Relaxed structures: F-43m CdS(100) on Fm-3m MgO(100)

2 cells of CdS(100) on 4 of MgO(100), with [001] along [011]; the film is strained by +1.0% and +1.0% in the plane and −1.5% along its normal. The learned potential PET-MAD placed the film on the substrate, for up to three pairs of terminations. DFT then relaxed up to 6 Å on each side of the interface, with the rest of the substrate held and the rest of the film rigid, and the same atoms of each slab alone.

The interface (16 Cd, 36 Mg, 36 O and 16 S atoms), relaxed in r2SCAN+rVV10:
104
Lattice="5.9181 0 0 0 5.9181 0 0 0 53.76" pbc="T T F"
Mg 2.956 0 6.888
Mg 5.915 0 6.888
O 1.477 1.479 6.872
O 4.436 1.479 6.872
Mg 2.956 2.959 6.888
Mg 5.915 2.959 6.888
O 1.477 4.438 6.872
O 4.436 4.438 6.872
O 2.956 -0.001 8.995
O 5.915 -0.001 8.995
Mg 1.477 1.479 8.976
Mg 4.436 1.479 8.976
O 2.956 2.958 8.995
O 5.915 2.958 8.995
Mg 1.477 4.438 8.976
Mg 4.436 4.438 8.976
Mg 2.957 0 11.07
Mg 5.916 0 11.07
O 1.478 1.479 11.088
O 4.437 1.479 11.088
Mg 2.957 2.959 11.07
Mg 5.916 2.959 11.07
O 1.478 4.438 11.088
O 4.437 4.438 11.088
O 0 0 13.17
O 2.959 0 13.17
Mg 1.48 1.48 13.17
Mg 4.439 1.48 13.17
O 0 2.959 13.17
O 2.959 2.959 13.17
Mg 1.48 4.439 13.17
Mg 4.439 4.439 13.17
Mg 0 0 15.263
Mg 2.959 0 15.263
O 1.48 1.48 15.263
O 4.439 1.48 15.263
Mg 0 2.959 15.263
Mg 2.959 2.959 15.263
O 1.48 4.439 15.263
O 4.439 4.439 15.263
O 0 0 17.355
O 2.959 0 17.355
Mg 1.48 1.48 17.355
Mg 4.439 1.48 17.355
O 0 2.959 17.355
O 2.959 2.959 17.355
Mg 1.48 4.439 17.355
Mg 4.439 4.439 17.355
O 4.439 1.48 19.449
Mg 2.961 0.002 19.453
Mg 5.916 0.002 19.46
O 1.48 1.48 19.455
Mg 2.961 2.957 19.46
Mg 5.916 2.957 19.453
O 1.48 4.439 19.459
O 4.439 4.439 19.455
O 2.97 0.011 21.55
Mg 4.439 1.48 21.549
O 5.908 2.949 21.55
Mg 1.48 4.439 21.547
O 5.908 0.01 21.561
Mg 1.48 1.48 21.568
O 2.969 2.949 21.561
Mg 4.439 4.439 21.568
Mg 0.032 2.991 23.608
O 1.48 4.439 23.602
Mg 2.927 5.886 23.608
O 1.48 1.48 23.654
Mg 2.923 2.996 23.725
O 4.439 4.439 23.654
Mg 0.036 5.882 23.725
O 4.439 1.48 23.803
Cd 4.439 1.481 26.125
S 2.783 3.137 26.571
S 0.177 5.742 26.571
Cd 1.48 1.481 28.025
Cd 4.439 4.44 28.025
S 2.969 0.011 29.469
S 5.909 2.951 29.469
Cd 4.439 1.481 30.906
Cd 1.48 4.44 30.906
S 0 0.002 32.349
S 2.959 2.961 32.349
Cd 1.48 1.481 33.793
Cd 4.439 4.44 33.793
S 2.959 0.002 35.236
S 0 2.961 35.236
Cd 4.439 1.481 36.679
Cd 1.48 4.44 36.679
S 0 0.002 38.122
S 2.959 2.961 38.122
Cd 1.48 1.481 39.565
Cd 4.439 4.44 39.565
S 2.959 0.002 41.008
S 0 2.961 41.008
Cd 4.439 1.481 42.451
Cd 1.48 4.44 42.451
S 2.953 2.972 43.878
S 0.011 5.913 43.879
Cd 1.477 1.489 45.343
Cd 4.438 4.444 45.343
S 3.13 0.179 46.806
S 5.757 2.805 46.814
Cd 1.486 4.451 46.997

The strained slab of F-43m CdS(100) alone (16 Cd and 16 S atoms), relaxed in r2SCAN+rVV10:
32
Lattice="5.9181 0 0 0 5.9181 0 0 0 34.56" pbc="T T F"
Cd 4.432 1.486 6.962
S 2.791 3.132 7.15
S 0.161 5.758 7.142
Cd 1.474 1.483 8.614
Cd 4.437 4.446 8.616
S 2.965 0.016 10.079
S 5.906 2.957 10.079
Cd 4.435 1.487 11.508
Cd 1.476 4.446 11.508
S 5.915 0.008 12.951
S 2.955 2.967 12.951
Cd 1.476 1.487 14.394
Cd 4.435 4.446 14.394
S 2.955 0.008 15.837
S 5.915 2.967 15.837
Cd 4.435 1.487 17.28
Cd 1.476 4.446 17.28
S 5.915 0.008 18.723
S 2.955 2.967 18.723
Cd 1.476 1.487 20.166
Cd 4.435 4.446 20.166
S 2.955 0.008 21.61
S 5.915 2.967 21.61
Cd 4.435 1.487 23.053
Cd 1.476 4.446 23.053
S 0.007 0.001 24.48
S 2.949 2.978 24.479
Cd 1.473 1.495 25.944
Cd 4.434 4.45 25.945
S 3.127 0.185 27.407
S 5.753 2.811 27.415
Cd 1.482 4.457 27.598

The interface (16 Cd, 36 Mg, 36 O and 16 S atoms), relaxed in r2SCAN+rVV10:
104
Lattice="5.9181 0 0 0 5.9181 0 0 0 56" pbc="T T F"
Mg 2.956 0 6.544
Mg 5.915 0 6.544
O 1.477 1.479 6.528
O 4.436 1.479 6.528
Mg 2.956 2.959 6.544
Mg 5.915 2.959 6.544
O 1.477 4.438 6.528
O 4.436 4.438 6.528
Mg 1.477 1.479 8.632
Mg 4.436 1.479 8.632
Mg 1.477 4.438 8.632
Mg 4.436 4.438 8.632
O 2.956 -0.001 8.651
O 5.915 -0.001 8.651
O 2.956 2.958 8.651
O 5.915 2.958 8.651
Mg 2.957 0 10.726
Mg 5.916 0 10.726
O 1.478 1.479 10.744
O 4.437 1.479 10.744
Mg 2.957 2.959 10.726
Mg 5.916 2.959 10.726
O 1.478 4.438 10.744
O 4.437 4.438 10.744
O 0 0 12.826
O 2.959 0 12.826
Mg 1.48 1.48 12.826
Mg 4.439 1.48 12.826
O 0 2.959 12.826
O 2.959 2.959 12.826
Mg 1.48 4.439 12.826
Mg 4.439 4.439 12.826
Mg 0 0 14.919
Mg 2.959 0 14.919
O 1.48 1.48 14.919
O 4.439 1.48 14.919
Mg 0 2.959 14.919
Mg 2.959 2.959 14.919
O 1.48 4.439 14.919
O 4.439 4.439 14.919
O 0 0 17.011
O 2.959 0 17.011
Mg 1.48 1.48 17.011
Mg 4.439 1.48 17.011
O 0 2.959 17.011
O 2.959 2.959 17.011
Mg 1.48 4.439 17.011
Mg 4.439 4.439 17.011
Mg 0 0.001 19.111
Mg 2.959 0.001 19.112
O 1.48 1.479 19.114
O 4.438 1.479 19.115
Mg 0 2.959 19.113
Mg 2.959 2.959 19.111
O 1.48 4.44 19.115
O 4.438 4.44 19.115
O 0.001 0.002 21.213
O 2.958 0.002 21.224
Mg 1.483 1.477 21.219
Mg 4.435 1.477 21.218
O 0.002 2.958 21.206
O 2.958 2.959 21.213
Mg 1.483 4.443 21.218
Mg 4.435 4.443 21.216
Mg 5.917 0 23.291
O 1.473 1.487 23.346
O 4.446 1.489 23.349
Mg 0.001 2.959 23.277
Mg 2.96 2.962 23.291
O 1.471 4.433 23.35
O 4.448 4.43 23.317
Mg 2.956 0.004 23.362
S 3.378 5.508 26.096
Cd 3.957 1.317 27.643
Cd 1.65 4.925 27.64
S 5.846 0.114 29.045
S 2.852 3.039 29.047
Cd 1.439 1.527 30.517
Cd 4.422 4.463 30.47
S 2.926 0.041 31.932
S 5.885 3 31.932
Cd 4.405 1.52 33.376
Cd 1.446 4.479 33.376
S 5.885 0.041 34.819
S 2.926 3 34.819
Cd 1.446 1.52 36.262
Cd 4.405 4.479 36.262
S 2.926 0.041 37.705
S 5.885 3 37.705
Cd 4.405 1.52 39.148
Cd 1.446 4.479 39.148
S 5.885 0.041 40.591
S 2.926 3 40.591
Cd 1.446 1.52 42.034
Cd 4.405 4.479 42.034
S 2.926 0.041 43.477
S 5.885 3 43.477
Cd 4.386 1.505 44.916
Cd 1.455 4.498 44.904
S 5.903 0.055 46.362
S 2.932 3.021 46.358
Cd 1.135 1.892 47.742
Cd 4.766 4.173 47.737
S 5.783 2.909 49.481

The strained slab of F-43m CdS(100) alone (16 Cd and 16 S atoms), relaxed in r2SCAN+rVV10:
32
Lattice="5.9181 0 0 0 5.9181 0 0 0 38.4" pbc="T T F"
S 3.017 5.87 7.426
Cd 4.034 1.217 9.169
Cd 1.747 4.854 9.165
S 5.866 0.066 10.546
S 2.899 3.018 10.542
Cd 1.423 1.544 12
Cd 4.409 4.469 11.987
S 2.916 0.052 13.425
S 5.875 3.011 13.425
Cd 4.396 1.532 14.869
Cd 1.437 4.491 14.869
S 5.875 0.052 16.312
S 2.916 3.011 16.312
Cd 1.437 1.532 17.755
Cd 4.396 4.491 17.755
S 2.916 0.052 19.198
S 5.875 3.011 19.198
Cd 4.396 1.532 20.641
Cd 1.437 4.491 20.641
S 5.875 0.052 22.084
S 2.916 3.011 22.084
Cd 1.437 1.532 23.527
Cd 4.396 4.491 23.527
S 2.916 0.052 24.971
S 5.875 3.011 24.971
Cd 4.376 1.517 26.409
Cd 1.445 4.509 26.397
S 5.893 0.066 27.855
S 2.922 3.032 27.851
Cd 1.126 1.903 29.235
Cd 4.756 4.185 29.23
S 5.773 2.92 30.974
